Relaxed surfaces of Ba2WO5 (Pnma)

Miller indices refer to the conventional cell with roughly a = 7.4 Å, b = 5.8 Å, c = 11.6 Å. A slab's termination, or an adsorbate's site, needn't be the most stable one. Unless it was free, the lattice is the bulk crystal's, which may come from another functional.

A (001) slab (8 Ba, 20 O and 4 W atoms), relaxed in r2SCAN:
32
Lattice="5.734 0 0 0 7.452 0 0 0 26.4598" pbc="T T F"
Ba 4.3 7.08 8.07
O 1.433 7.364 8.152
O 0.083 5.07 9.028
O 2.784 5.07 9.028
O 4.3 1.903 9.278
Ba 1.433 2.509 9.378
W 1.433 6.165 9.605
O 2.881 7.414 10.392
O 5.72 7.414 10.392
W 4.3 1.35 11.092
Ba 4.3 5.055 11.336
O 1.433 5.397 11.402
O 2.915 2.432 11.619
O 5.686 2.432 11.619
O 4.3 0.249 12.611
Ba 1.433 0.159 12.827
Ba 1.433 3.885 13.633
O 4.3 3.975 13.848
O 2.915 6.158 14.841
O 5.686 6.158 14.841
Ba 4.3 1.329 15.123
O 1.433 1.671 15.058
W 4.3 5.076 15.368
O 2.881 3.688 16.067
O 5.72 3.688 16.067
W 1.433 2.439 16.855
Ba 1.433 6.235 17.082
O 4.3 5.629 17.181
O 0.083 1.344 17.432
O 2.784 1.344 17.432
O 1.433 3.638 18.308
Ba 4.3 3.354 18.39

A (100) slab (16 Ba, 40 O and 8 W atoms), relaxed in r2SCAN:
64
Lattice="5.734 0 0 0 11.5014 0 0 0 31.7849" pbc="T T F"
O 0.014 1.437 8.021
O 2.853 1.437 8.021
Ba 4.3 10.719 8.064
O 1.433 10.551 8.254
W 1.433 0.839 8.936
Ba 4.3 2.553 10.073
O 1.433 2.066 10.313
O 2.929 11.391 10.276
O 5.672 11.391 10.276
O 4.3 9.101 10.421
Ba 1.433 9.15 10.458
O 0.013 4.465 11.643
O 2.854 4.465 11.643
W 4.3 10.705 11.565
Ba 4.3 6.819 11.927
O 1.433 6.821 11.97
O 4.3 0.969 12.323
W 1.433 4.991 12.631
O 2.925 10.071 12.634
O 5.675 10.071 12.634
Ba 1.433 0.905 12.722
Ba 4.3 3.273 13.837
O 1.433 3.545 13.802
O 2.879 5.791 14.047
O 5.721 5.791 14.047
Ba 1.433 8.203 14.217
O 4.3 8.027 14.338
O 0.063 1.275 15.285
O 2.804 1.275 15.285
W 4.3 6.485 15.403
Ba 4.3 10.516 15.38
O 1.433 10.421 15.712
O 4.3 4.67 16.073
W 1.433 0.734 16.382
Ba 1.433 4.766 16.404
O 2.93 7.026 16.499
O 5.671 7.026 16.499
O 1.433 2.276 17.447
Ba 4.3 2.452 17.568
O 0.012 0.041 17.738
O 2.855 0.041 17.738
Ba 1.433 9.024 17.948
O 4.3 9.296 17.983
Ba 4.3 6.656 19.063
O 0.058 4.32 19.151
O 2.808 4.32 19.151
W 4.3 10.742 19.154
O 1.433 6.719 19.462
O 4.3 1.071 19.815
Ba 1.433 1.069 19.858
O 2.88 10.216 20.142
O 5.721 10.216 20.142
W 1.433 4.955 20.22
Ba 4.3 3.4 21.327
O 1.433 3.35 21.364
O 0.062 5.64 21.509
O 2.805 5.64 21.509
O 4.3 7.816 21.472
Ba 1.433 8.304 21.712
W 4.3 6.589 22.849
O 4.3 4.8 23.531
Ba 1.433 4.969 23.721
O 2.881 7.188 23.764
O 5.72 7.188 23.764

A (001) slab (16 Ba, 40 O and 8 W atoms), relaxed in r2SCAN with the first 36 atoms held:
64
Lattice="5.734 0 0 0 7.452 0 0 0 37.9612" pbc="T T F"
O 4.3 0.225 12.589
Ba 1.433 0.177 12.809
Ba 1.433 3.903 13.651
O 4.3 3.951 13.871
O 2.932 6.129 14.815
O 5.669 6.129 14.815
O 1.433 1.707 15.043
Ba 4.3 1.349 15.131
W 4.3 5.058 15.36
O 0 3.726 16.105
O 2.867 3.726 16.105
W 1.433 2.394 16.85
Ba 1.433 6.103 17.08
O 4.3 5.745 17.167
O 0.065 1.323 17.396
O 2.802 1.323 17.396
O 1.433 3.501 18.34
Ba 4.3 3.549 18.56
Ba 4.3 7.275 19.401
O 1.433 7.227 19.622
O 0.065 5.049 20.566
O 2.802 5.049 20.566
O 4.3 2.019 20.794
Ba 1.433 2.377 20.881
W 1.433 6.12 21.111
O 0 0 21.856
O 2.867 0 21.856
W 4.3 1.332 22.601
Ba 4.3 5.075 22.831
O 1.433 5.433 22.918
O 2.932 2.403 23.146
O 5.669 2.403 23.146
O 4.3 0.225 24.09
Ba 1.433 0.177 24.31
Ba 1.433 3.903 25.152
O 4.3 3.951 25.372
Ba 4.3 7.077 8.066
O 1.433 7.353 8.14
O 0.081 5.066 9.03
O 2.786 5.066 9.03
O 4.3 1.905 9.277
Ba 1.433 2.504 9.378
W 1.433 6.162 9.6
O 2.877 7.419 10.379
O 5.724 7.419 10.379
W 4.3 1.349 11.087
Ba 4.3 5.059 11.341
O 1.433 5.404 11.401
O 2.917 2.429 11.624
O 5.684 2.429 11.624
O 2.917 6.155 26.337
O 5.684 6.155 26.337
Ba 4.3 1.333 26.62
O 1.433 1.678 26.56
W 4.3 5.075 26.874
O 2.877 3.693 27.582
O 5.724 3.693 27.582
W 1.433 2.436 28.362
Ba 1.433 6.23 28.584
O 4.3 5.631 28.685
O 0.081 1.34 28.931
O 2.786 1.34 28.931
O 1.433 3.627 29.822
Ba 4.3 3.351 29.895
